Relaxed structures from a DFT study of these cases:
- an O vacancy with added 2 H near the interface of amorphous Al2O3 on amorphous InGaZnO4
- an O vacancy near the interface of amorphous Al2O3 on amorphous InGaZnO4

They can include metastable forms and reference structures, such as a clean host or a free molecule. Learned potentials proposed many of the starting structures, and made any amorphous part.

A periodic cell (Al52Ga20H2In20O157Zn20, charge +4), relaxed in r2SCAN:
271
Lattice="11 0 0 0 11 0 0 0 25.6374" pbc="T T T"
O 7.678 9.487 0.144
O 0.118 10.247 0.211
In 2.613 4.206 0.373
Zn 7.038 0.242 0.646
Al 1.473 1.563 0.578
Ga 8.064 3.539 0.608
O 5.802 7.203 0.645
Zn 3.991 0.334 0.707
O 1.517 7.684 1
Ga 5.781 5.349 1.06
In 3.73 7.575 1.057
In 9.458 9.162 1.131
O 6.057 3.131 1.153
O 9.124 5.036 1.158
O 3.942 5.42 1.303
In 10.953 6.242 1.394
O 2.943 2.203 1.472
Zn 1.437 9.588 1.533
O 3.352 9.698 1.535
Zn 10.697 3.202 1.731
O 8.975 2.443 1.788
O 0.554 1.318 2.041
O 5.58 0.295 2.058
O 1.014 4.543 2.102
Ga 5.79 2.037 2.57
O 9.63 7.526 2.583
O 8.835 10.605 2.566
O 6.471 5.511 2.825
Zn 8.466 5.757 3.025
Ga 10.431 0.366 3.122
O 4.404 7.684 3.096
Ga 2.798 2.03 3.343
O 0.447 9.724 3.333
In 4.304 9.858 3.474
O 1.079 6.741 3.581
Zn 8.775 2.739 3.724
O 4.555 2.69 3.776
O 7.075 1.891 3.854
Ga 1.402 4.894 3.948
O 2.919 0.351 4.016
Zn 5.045 4.68 3.977
Ga 10.783 8.02 3.986
Zn 2.924 7.134 4.245
O 1.637 3.03 4.298
O 9.354 4.458 4.27
In 6.116 7.353 4.335
O 6.129 9.438 4.346
In 7.587 10.87 4.401
O 3.249 5.211 4.522
O 10.057 1.391 4.61
Zn 1.63 10.19 4.934
O 8 6.882 5.02
O 3.02 8.851 5.094
Ga 5.747 2.354 5.5
O 6.239 4.151 5.472
Zn 0.107 2.904 5.604
O 0.871 4.901 5.83
O 10.763 8.109 5.77
O 8.902 10.055 5.756
In 8.302 4.973 5.989
O 6.72 0.922 6.097
O 5.118 6.819 6.13
In 2.806 4.014 6.314
O 4.146 2.287 6.512
Zn 0.367 6.503 6.737
In 8.779 8.201 6.739
O 0.953 10.717 6.688
In 9.892 0.502 6.854
In 3.94 8.302 6.933
Zn 2.748 0.893 7.06
O 1.49 2.506 7.095
O 9.712 2.634 7.07
O 4.223 10.399 7.313
Zn 5.651 5.41 7.42
O 9.479 6.236 7.379
O 1.855 7.628 7.572
O 7.415 4.468 7.814
O 7.047 8.786 7.845
Ga 0.885 9.218 7.806
In 6.434 10.822 7.81
O 3.992 4.483 7.971
O 8.448 0.415 8.435
In 8.049 2.583 8.542
Ga 4.391 2.708 8.496
O 10.181 8.92 8.466
O 6.047 1.896 8.659
In 0.238 3.054 8.698
Zn 8.546 5.565 9.023
O 3.296 1.196 9.085
O 4.228 8.336 9.059
Ga 3.888 10.24 9.2
O 10.915 1.058 9.336
O 5.939 6.09 9.332
O 1.978 9.758 9.291
O 9.487 3.878 9.621
Zn 2.309 7.669 9.573
In 6.304 8.143 9.691
O 5.642 10.441 9.939
Zn 1.601 0.515 10.007
O 1.635 3.822 9.999
Ga 10.008 7.983 10.079
O 8.351 7.101 10.233
In 9.359 0.237 10.444
O 4.527 3.397 10.362
Ga 4.714 5.259 10.389
O 0.534 7.029 10.375
Zn 6.018 1.438 10.598
O 7.958 1.789 10.686
O 3.201 6.397 10.751
Ga 2.874 2.94 11.134
O 9.789 9.391 11.333
In 1.321 5.389 11.43
O 2.107 1.359 11.647
In 9.219 3.171 11.643
O 3.35 9.304 11.849
Zn 7.477 6.307 11.942
Ga 4.189 7.483 12.02
O 5.878 8.434 11.968
O 5.367 5.902 12.081
O 5.149 1.232 12.281
Zn 5.022 10.313 12.254
O 10.789 4.317 12.354
O 7.936 4.55 12.432
O 10.087 1.228 12.458
O 2.769 4.186 12.467
Ga 0.892 1.23 12.986
Ga 9.789 8.773 13.097
O 8.262 7.67 13.242
Ga 2.221 9.045 13.298
Zn 4.258 4.829 13.415
O 0.513 8.041 13.457
O 3.17 7.335 13.551
Ga 5.872 2.02 13.733
Ga 6.657 8.406 13.774
O 1.302 10.651 13.833
O 7.734 2.194 13.88
O 6.237 10.161 14.046
O 5.775 3.822 14.095
Al 7.688 4.048 14.1
Al 0.017 4.055 14.063
O 0.804 2.491 14.299
O 1.153 5.323 14.442
O 9.46 9.868 14.533
In 9.218 0.974 14.697
O 9.427 3.975 14.874
Al 0.701 6.95 14.867
O 7.361 5.518 15.105
O 3.007 9.26 15.13
O 5.625 7.564 15.191
O 3.979 5.658 15.317
Al 3.631 7.526 15.336
O 5.253 1.399 15.406
Al 1.741 10.403 15.562
Al 6.144 10.887 15.647
O 10.158 7.187 15.664
O 2.898 3.285 15.82
Al 5.686 5.564 15.79
Al 2.305 4.977 15.93
Al 8.602 6.395 16.038
Al 1.218 2.379 16.096
O 1.964 6.969 16.092
Al 9.684 8.936 16.073
O 7.803 0.2 16.215
O 2.133 0.896 16.312
O 10.346 1.758 16.327
O 8.056 8.143 16.308
Al 4.46 2.706 16.394
O 0.336 9.647 16.404
O 0.516 4.035 16.566
Al 9.715 3.474 16.703
O 5.599 4.031 16.8
O 5.466 9.741 16.795
Al 6.358 8.117 16.887
O 7.973 2.796 17.164
O 8.849 5.104 17.277
O 3.985 7.685 17.275
O 6.497 6.296 17.38
Al 7.157 4.294 17.596
Al 7.873 1.148 17.694
O 2.452 5.112 17.745
Al 4.051 9.349 17.75
O 4.2 1.884 17.936
O 2.552 10.159 17.894
Al 2.523 6.842 17.997
Al 0.846 9.525 18.113
Al 2.634 1.006 18.17
O 1.363 2.285 18.241
Al 1.038 4.209 18.427
O 9.981 8.95 18.469
O 6.441 0.552 18.562
O 10.148 3.366 18.639
O 1.236 7.906 18.644
O 6.702 8.429 18.681
O 9.141 0.836 18.88
Al 10.785 1.731 19.003
O 0.032 5.661 18.954
Al 7.126 6.682 19.076
Al 9.37 4.949 19.24
Al 10.559 7.346 19.239
O 0.422 10.911 19.195
O 7.338 4.679 19.338
O 8.832 6.751 19.413
Al 5.03 1.452 19.472
O 4.569 9.306 19.517
Al 6.348 10.031 19.509
Al 9.604 10.291 19.552
O 3.354 6.648 19.673
O 3.351 0.726 19.926
O 1.832 4.146 20.197
Al 4.635 7.626 20.305
O 5.893 2.724 20.437
O 5.941 6.453 20.386
H 8.055 8.732 20.377
O 7.925 9.695 20.469
O 5.649 0.184 20.812
O 0.394 1.788 20.762
Al 6.076 4.587 20.766
Al 2.875 5.422 20.821
O 9.739 4.649 21.015
Al 3.75 10.26 21.016
Al 0.736 0.045 21.098
O 10.788 7.493 21.068
O 1.949 9.658 21.077
O 10.084 10.387 21.26
Al 1.42 2.992 21.46
O 4.296 4.555 21.507
Al 6.542 1.57 21.741
Al 0.066 5.674 21.767
Al 1.31 8.162 21.8
O 4.18 8.44 21.795
O 1.833 6.435 21.892
H 9.671 8.166 21.958
O 8.234 2.146 22.07
Al 8.769 3.864 22.229
O 7.203 4.732 22.245
Al 8.668 10.213 22.369
O 2.772 2.359 22.459
O 0.805 4.146 22.603
O 9.047 8.475 22.707
O 3.956 10.879 22.774
O 7.1 0.023 22.858
O 1.056 0.286 22.895
Al 4.166 3.386 22.857
O 5.654 2.422 23.056
O 10.135 5.837 23.327
Al 2.631 0.846 23.386
O 5.131 6.285 23.436
Al 4.359 7.798 23.438
O 0.771 8.614 23.503
Al 5.513 10.694 23.635
O 9.546 0.075 23.746
Al 6.66 5.633 23.684
Al 8.758 1.68 23.765
O 9.522 3.346 23.841
Al 9.33 7.222 23.977
Al 0.167 10.285 24.071
Al 0.067 4.301 24.189
O 5.511 9.008 24.152
O 7.649 6.97 24.316
O 4.098 3.482 24.638
O 3.054 7.713 24.591
Al 1.306 7.442 24.842
Al 5.77 2.633 24.925
O 2.411 0.624 25.094
O 5.384 0.766 25.054
O 7.627 1.965 25.11
O 6.712 4.53 25.089
O 1.081 5.591 25.07
Al 6.685 8.184 25.182
O 0.791 3.013 25.402
O 10.23 7.632 25.416

A periodic cell (Al52Ga20H2In20O157Zn20, charge +4), relaxed in r2SCAN:
271
Lattice="11 0 0 0 11 0 0 0 25.6374" pbc="T T T"
Al 0.392 1.041 0.049
O 7.507 9.584 0.229
O 10.992 10.08 0.17
O 5.642 7.261 0.441
Ga 8.413 3.625 0.534
Zn 3.522 0.536 0.635
In 2.595 3.93 0.618
Zn 6.789 0.284 0.756
O 1.437 7.633 0.891
Ga 5.688 5.393 1.003
In 3.623 7.563 1.117
O 5.869 3.396 1.212
O 8.787 5.282 1.222
In 9.276 9.12 1.161
O 3.833 5.429 1.319
In 10.767 6.23 1.303
Zn 1.335 9.542 1.52
O 3.243 9.799 1.539
O 3.247 2.177 1.717
O 9.289 2.585 1.769
O 0.531 1.031 1.851
Zn 0.136 2.971 2.093
O 0.999 4.697 2.059
O 5.643 0.358 2.369
Ga 5.56 2.202 2.541
O 8.71 10.674 2.489
O 9.56 7.559 2.632
O 6.307 5.731 2.83
Ga 10.33 0.336 3.059
Zn 8.315 5.851 3.073
O 4.271 7.774 3.101
O 0.366 9.726 3.357
Ga 2.775 2.056 3.493
In 4.155 9.952 3.489
Zn 8.737 2.868 3.607
O 1.025 6.815 3.66
O 7 2.155 3.76
O 4.482 2.804 3.949
Zn 4.958 4.804 3.941
Ga 1.33 4.983 3.949
O 1.309 3.046 3.989
Ga 10.695 8.055 4.014
In 7.3 0.002 4.161
O 2.857 0.45 4.313
O 9.328 4.556 4.274
Zn 2.859 7.169 4.299
In 6.007 7.44 4.327
O 10.025 1.456 4.492
O 5.921 9.5 4.493
O 3.151 5.209 4.578
O 7.89 6.936 5.024
Zn 1.483 10.203 4.981
O 2.884 8.892 5.122
Ga 5.721 2.531 5.474
O 6.164 4.346 5.489
O 8.697 10.065 5.462
Zn 0.094 2.993 5.593
O 10.649 8.191 5.813
O 0.847 4.947 5.864
O 6.638 1.035 5.978
In 8.275 5.028 5.982
O 4.968 6.874 6.095
In 9.724 0.552 6.457
In 2.792 4.2 6.49
O 4.164 2.47 6.604
In 8.638 8.279 6.62
Zn 0.26 6.56 6.748
O 0.762 10.772 6.702
In 3.83 8.368 6.925
Zn 2.775 0.988 6.974
O 1.508 2.563 7.026
O 9.736 2.651 7.013
Zn 5.663 5.462 7.311
O 4.146 10.47 7.29
O 9.381 6.333 7.386
O 1.717 7.692 7.6
In 6.326 10.882 7.657
O 7.397 4.428 7.776
O 7.001 8.877 7.807
Ga 0.763 9.301 7.841
O 8.418 0.43 8.127
O 4.031 4.602 8.127
In 8.068 2.556 8.477
Ga 4.418 2.721 8.538
O 10.083 9.059 8.637
O 6.067 1.88 8.663
In 0.22 3.038 8.69
Zn 8.492 5.529 9.008
O 4.162 8.376 9.025
O 3.262 1.232 9.076
O 5.955 6.163 9.209
Ga 3.83 10.283 9.195
O 1.916 9.791 9.292
O 10.86 1.196 9.615
O 9.417 3.824 9.6
Zn 2.234 7.663 9.569
In 6.269 8.189 9.637
O 1.691 3.892 9.87
O 5.608 10.45 9.886
Zn 1.565 0.523 10.048
In 9.319 10.889 9.957
Ga 4.633 5.282 10.123
Ga 9.974 7.901 10.149
O 8.312 7.059 10.228
O 4.55 3.404 10.367
O 0.49 6.942 10.38
Zn 6.082 1.344 10.589
O 8.041 1.478 10.593
O 3.186 6.388 10.697
Ga 2.845 2.946 11.045
O 9.755 9.369 11.325
In 1.237 5.317 11.497
O 2.179 1.353 11.643
In 9.252 2.825 11.577
O 3.401 9.307 11.768
O 5.428 5.891 11.921
Zn 7.524 6.177 11.875
Ga 4.223 7.469 11.908
O 5.9 8.468 11.886
O 0.033 3.611 12.123
Zn 5.012 10.338 12.242
O 5.255 1.244 12.323
O 2.757 4.122 12.442
O 8.201 4.478 12.419
O 10.133 1.121 12.817
Ga 0.972 1.265 13.002
Ga 9.825 8.88 13.112
Zn 4.279 4.842 13.175
O 8.341 7.664 13.192
Ga 2.308 9.061 13.239
O 3.219 7.298 13.444
O 0.587 8.214 13.384
Ga 6.724 8.4 13.608
O 0.706 5.493 13.666
Ga 5.938 2.048 13.78
O 1.606 10.73 13.818
O 7.771 2.186 13.923
Al 0.123 3.881 13.856
O 5.854 3.927 14.058
Al 7.952 3.987 14.076
O 6.227 10.092 14.087
O 1.058 2.484 14.386
Al 0.746 6.913 14.598
O 9.618 9.878 14.636
In 9.329 0.976 14.785
O 9.627 3.787 14.837
O 5.717 7.396 15.001
O 7.558 5.435 15.142
O 3.189 9.169 15.097
O 4.047 5.58 15.221
Al 5.769 5.286 15.325
Al 3.635 7.406 15.251
O 5.369 1.426 15.485
Al 2.031 10.424 15.499
O 10.321 7.187 15.576
Al 6.195 10.837 15.672
O 1.997 6.696 15.797
O 3.101 3.294 15.919
Al 8.777 6.454 15.97
Al 1.472 2.361 16.138
Al 2.5 4.959 16.129
Al 9.964 8.894 16.106
O 7.818 0.255 16.213
O 8.194 8.172 16.16
O 0.671 9.657 16.34
O 2.44 0.864 16.365
O 10.589 1.738 16.517
Al 4.657 2.772 16.494
O 0.78 4.088 16.517
Al 6.478 8.016 16.504
Al 9.921 3.503 16.668
O 5.766 4.182 16.768
O 5.67 9.585 16.88
O 8.098 2.853 17.075
O 9.07 5.156 17.177
O 3.997 7.624 17.339
Al 7.368 4.434 17.49
O 6.752 6.681 17.609
Al 7.8 1.232 17.663
O 2.644 5.086 17.917
O 10.141 8.777 18.022
Al 4.302 9.225 17.964
Al 1.134 9.498 18.04
O 4.385 2.086 18.074
O 2.839 10.168 18.084
Al 2.921 1.034 18.203
O 1.534 2.201 18.247
Al 2.837 6.748 18.36
Al 1.159 4.148 18.512
O 10.329 3.374 18.55
O 1.489 7.878 18.603
O 6.452 0.612 18.673
O 9.131 0.754 18.691
Al 10.802 1.612 18.654
O 0.216 5.658 18.93
Al 9.378 10.033 19.048
Al 7.482 7.297 19.093
Al 10.785 7.353 19.07
O 0.244 10.672 19.104
O 7.673 4.547 19.22
Al 9.506 4.962 19.157
O 7.746 9.164 19.162
O 9.082 6.773 19.336
Al 5.232 1.622 19.603
O 4.905 9.221 19.765
Al 6.489 10.201 19.922
O 3.675 0.719 19.967
O 3.545 6.496 20.01
O 1.742 4.016 20.317
O 6.311 6.617 20.297
O 5.98 3.039 20.518
O 0.23 1.641 20.569
Al 6.622 4.763 20.595
O 10.949 7.801 20.85
H 9.263 0.604 20.913
O 9.788 4.773 20.917
Al 4.799 7.357 20.931
O 1.849 9.762 20.875
Al 0.492 10.927 20.926
Al 2.752 5.265 21.05
Al 3.582 10.223 20.996
O 6.129 0.545 21.063
O 9.39 10.643 21.071
Al 1.035 2.901 21.488
Al 10.797 6.109 21.559
H 7.145 8.243 21.574
O 6.994 9.198 21.612
Al 1.54 8.176 21.764
Al 6.697 2.043 21.864
O 1.584 6.31 21.912
O 3.574 8.448 21.855
O 4.014 4.539 21.958
O 7.325 4.893 22.234
O 8.366 2.484 22.333
O 2.406 2.26 22.505
Al 9.111 4.233 22.503
Al 8.235 10.105 22.485
O 0.079 3.696 22.715
O 5.274 6.872 22.674
O 3.827 10.944 22.71
O 0.727 10.982 22.713
Al 3.889 3.175 22.978
O 9.778 6.087 23.012
O 5.478 2.249 23.142
O 7.351 0.352 23.349
Al 2.28 0.668 23.283
O 9.369 9.161 23.388
Al 6.492 5.839 23.49
Al 4.273 8.107 23.467
O 0.924 8.45 23.5
Al 5.433 0.156 23.646
Al 8.609 1.777 24.002
Al 9.215 7.429 23.951
Al 10.893 9.973 23.984
O 7.471 7.248 24.074
O 5.405 9.329 24.095
O 9.287 3.718 24.419
Al 0.082 4.037 24.418
O 10.029 0.861 24.456
O 3.171 7.471 24.606
O 3.883 3.32 24.724
O 6.225 4.733 24.841
Al 1.425 7.241 24.753
O 2.003 0.555 24.981
O 0.902 5.519 24.951
Al 5.656 2.848 25.074
Al 6.54 8.377 25.118
O 5.196 0.9 25.262
O 7.444 2.18 25.305
O 9.962 7.572 25.494
O 0.754 2.875 25.558

A periodic cell (Al52Ga20H2In20O157Zn20, charge +4), relaxed in r2SCAN:
271
Lattice="11 0 0 0 11 0 0 0 25.6374" pbc="T T T"
Al 0.404 1.1 0.029
O 7.535 9.623 0.217
O 0.024 10.131 0.15
Ga 8.452 3.646 0.441
O 5.651 7.296 0.425
Zn 3.567 0.568 0.633
In 2.61 3.967 0.55
Zn 6.786 0.303 0.731
O 1.441 7.69 0.95
Ga 5.705 5.415 0.986
O 8.824 5.296 1.149
In 3.635 7.591 1.125
In 9.312 9.153 1.132
O 5.882 3.398 1.177
O 3.85 5.45 1.291
In 10.791 6.259 1.301
Zn 1.357 9.605 1.521
O 3.267 9.839 1.538
O 3.25 2.23 1.677
O 9.295 2.616 1.713
O 0.538 1.087 1.834
Zn 0.138 3.022 2.058
O 1.024 4.722 2.054
O 5.645 0.386 2.34
Ga 5.58 2.228 2.523
O 8.731 10.697 2.476
O 9.56 7.581 2.613
O 6.322 5.746 2.808
Ga 10.344 0.372 3.042
Zn 8.324 5.862 3.015
O 4.276 7.791 3.108
O 0.37 9.76 3.354
Ga 2.779 2.087 3.454
In 4.164 9.978 3.486
Zn 8.745 2.893 3.557
O 7.015 2.171 3.744
O 1.016 6.832 3.677
O 4.492 2.822 3.927
Zn 4.958 4.825 3.921
Ga 1.338 4.998 3.944
O 1.32 3.066 3.99
Ga 10.69 8.084 4.005
In 7.315 0.025 4.144
O 9.315 4.585 4.234
O 2.854 0.478 4.275
Zn 2.851 7.196 4.296
In 6.013 7.461 4.322
O 10.022 1.486 4.476
O 5.933 9.524 4.472
O 3.157 5.233 4.575
O 7.889 6.962 5.022
Zn 1.491 10.238 4.976
O 2.887 8.921 5.12
Ga 5.718 2.549 5.461
O 6.158 4.365 5.471
O 8.693 10.081 5.458
Zn 0.105 2.998 5.589
O 10.643 8.213 5.808
O 0.847 4.956 5.86
O 6.638 1.054 5.967
In 8.272 5.047 5.955
O 4.975 6.897 6.092
In 9.721 0.569 6.443
In 2.793 4.21 6.482
O 4.164 2.482 6.597
In 8.632 8.293 6.616
Zn 0.255 6.573 6.731
O 0.758 10.787 6.7
In 3.822 8.378 6.923
Zn 2.771 1.003 6.982
O 1.509 2.575 7.031
O 9.744 2.659 7.01
Zn 5.664 5.473 7.298
O 4.148 10.484 7.287
O 9.377 6.345 7.374
O 1.71 7.703 7.598
In 6.326 10.896 7.647
O 7.401 4.435 7.753
O 7.006 8.896 7.82
Ga 0.755 9.311 7.837
O 8.419 0.443 8.121
O 4.033 4.609 8.123
In 8.065 2.566 8.468
Ga 4.414 2.727 8.538
O 6.064 1.886 8.664
In 0.216 3.044 8.693
O 10.084 9.068 8.658
Zn 8.485 5.539 8.994
O 4.155 8.385 9.02
O 3.251 1.242 9.074
O 5.956 6.17 9.197
Ga 3.824 10.294 9.189
O 1.911 9.805 9.286
O 9.407 3.829 9.596
Zn 2.229 7.672 9.572
In 6.261 8.193 9.641
O 10.847 1.214 9.651
O 1.678 3.902 9.88
O 5.59 10.457 9.9
In 9.314 10.883 9.954
Zn 1.556 0.526 10.061
Ga 4.63 5.285 10.107
O 8.313 7.049 10.241
Ga 9.969 7.905 10.172
O 4.536 3.407 10.367
O 0.494 6.957 10.402
Zn 6.08 1.351 10.593
O 8.037 1.471 10.595
O 3.187 6.386 10.686
Ga 2.829 2.952 11.051
O 9.735 9.369 11.351
In 1.231 5.326 11.519
In 9.263 2.81 11.567
O 2.167 1.357 11.657
O 3.373 9.294 11.773
O 5.434 5.887 11.909
Zn 7.532 6.156 11.893
Ga 4.213 7.461 11.908
O 5.88 8.471 11.892
O 0.025 3.61 12.134
Zn 4.994 10.328 12.208
O 5.257 1.224 12.327
O 8.187 4.438 12.431
O 2.749 4.129 12.45
O 10.117 1.115 12.857
Ga 0.96 1.259 13.02
Zn 4.305 4.814 13.143
Ga 9.794 8.869 13.141
O 8.316 7.646 13.213
Ga 2.284 9.042 13.25
O 3.203 7.276 13.433
O 0.553 8.206 13.431
Ga 6.699 8.393 13.621
O 0.667 5.496 13.678
Ga 5.933 1.988 13.806
O 1.575 10.715 13.832
Al 0.096 3.879 13.869
O 7.758 2.151 14.007
O 5.832 3.873 14.048
Al 7.945 3.955 14.09
O 6.263 10.094 14.107
O 1.047 2.492 14.391
Al 0.699 6.898 14.641
O 9.551 9.832 14.69
In 9.322 0.94 14.833
O 9.61 3.79 14.869
O 5.686 7.406 14.987
O 3.166 9.15 15.092
O 7.524 5.397 15.153
O 4.048 5.559 15.228
Al 3.63 7.386 15.229
Al 5.746 5.178 15.348
O 5.349 1.351 15.502
Al 1.996 10.391 15.514
O 10.27 7.148 15.632
Al 6.22 10.787 15.708
O 1.993 6.681 15.793
O 3.082 3.267 15.932
Al 8.724 6.408 16.041
Al 1.443 2.36 16.143
Al 2.51 4.948 16.129
Al 9.927 8.854 16.167
O 7.822 0.206 16.323
O 8.142 8.121 16.301
O 0.635 9.611 16.348
O 2.371 0.843 16.379
O 10.575 1.744 16.521
Al 4.61 2.67 16.508
O 0.772 4.094 16.533
Al 6.393 7.897 16.545
Al 9.899 3.49 16.699
O 5.729 4.055 16.762
O 5.71 9.533 16.929
O 8.074 2.815 17.159
O 9.008 5.099 17.235
O 4.028 7.608 17.321
Al 7.298 4.357 17.525
O 6.672 6.469 17.544
Al 7.783 1.21 17.764
O 2.67 5.103 17.914
Al 4.302 9.207 17.981
H 7.6 9.532 18.009
O 2.826 10.123 18.046
O 4.341 1.983 18.084
O 10.187 8.803 18.132
Al 1.109 9.46 18.053
Al 2.849 0.985 18.209
O 1.532 2.238 18.253
Al 2.843 6.769 18.361
Al 1.185 4.17 18.489
O 10.315 3.369 18.574
O 1.466 7.846 18.615
Al 10.829 1.647 18.697
O 6.439 0.588 18.761
O 9.17 0.825 18.76
O 0.193 5.624 18.908
O 7.799 9.413 18.954
Al 9.499 10.129 19.115
O 0.332 10.764 19.087
Al 9.528 4.927 19.207
Al 7.358 6.533 19.166
Al 10.767 7.302 19.175
O 7.494 4.673 19.293
O 9.032 6.756 19.329
Al 5.148 1.514 19.634
O 4.885 9.178 19.748
O 3.534 0.684 19.981
O 3.523 6.631 20.022
Al 6.474 10.129 20.03
O 1.84 4.091 20.294
O 6.073 6.431 20.317
O 6.005 2.875 20.481
O 0.291 1.698 20.615
Al 6.164 4.641 20.776
H 9.335 0.55 20.943
O 0.013 7.548 20.948
Al 4.839 7.514 20.944
O 1.795 9.697 20.89
Al 0.554 10.972 20.949
O 9.764 4.7 20.96
Al 2.883 5.328 21.02
O 9.509 10.587 21.039
O 5.892 0.465 21.117
Al 3.532 10.226 21.053
O 7.062 9.131 21.374
Al 1.154 2.967 21.461
O 4.316 4.488 21.678
Al 6.727 1.887 21.838
Al 10.986 5.817 21.759
Al 1.534 8.117 21.797
O 3.609 8.533 21.894
O 1.784 6.285 22.049
O 8.358 2.491 22.265
O 7.181 4.888 22.257
Al 8.159 9.939 22.383
O 2.515 2.321 22.461
Al 8.885 4.299 22.472
O 0.443 4.042 22.647
O 0.784 0.058 22.729
O 5.206 6.882 22.731
O 3.793 10.971 22.752
Al 4.013 3.212 22.886
O 5.538 2.263 23.116
O 9.755 6.018 23.064
O 7.384 0.351 23.203
Al 2.31 0.759 23.314
O 9.368 9.18 23.376
Al 6.476 5.924 23.52
Al 4.27 8.161 23.502
O 0.905 8.49 23.501
Al 5.437 0.166 23.589
Al 8.635 1.761 23.916
Al 9.245 7.445 23.92
Al 10.873 10.035 23.956
O 7.499 7.285 24.088
O 5.446 9.368 24.08
O 9.345 3.692 24.274
O 10.054 0.874 24.419
Al 0.108 4.157 24.352
O 3.942 3.442 24.623
O 3.145 7.593 24.653
Al 1.396 7.344 24.803
O 6.294 4.775 24.858
O 2.037 0.663 25.006
Al 5.695 2.876 25.036
O 0.915 5.604 24.993
Al 6.566 8.413 25.113
O 5.224 0.934 25.218
O 7.483 2.209 25.224
O 0.744 2.95 25.49
O 10.019 7.611 25.463
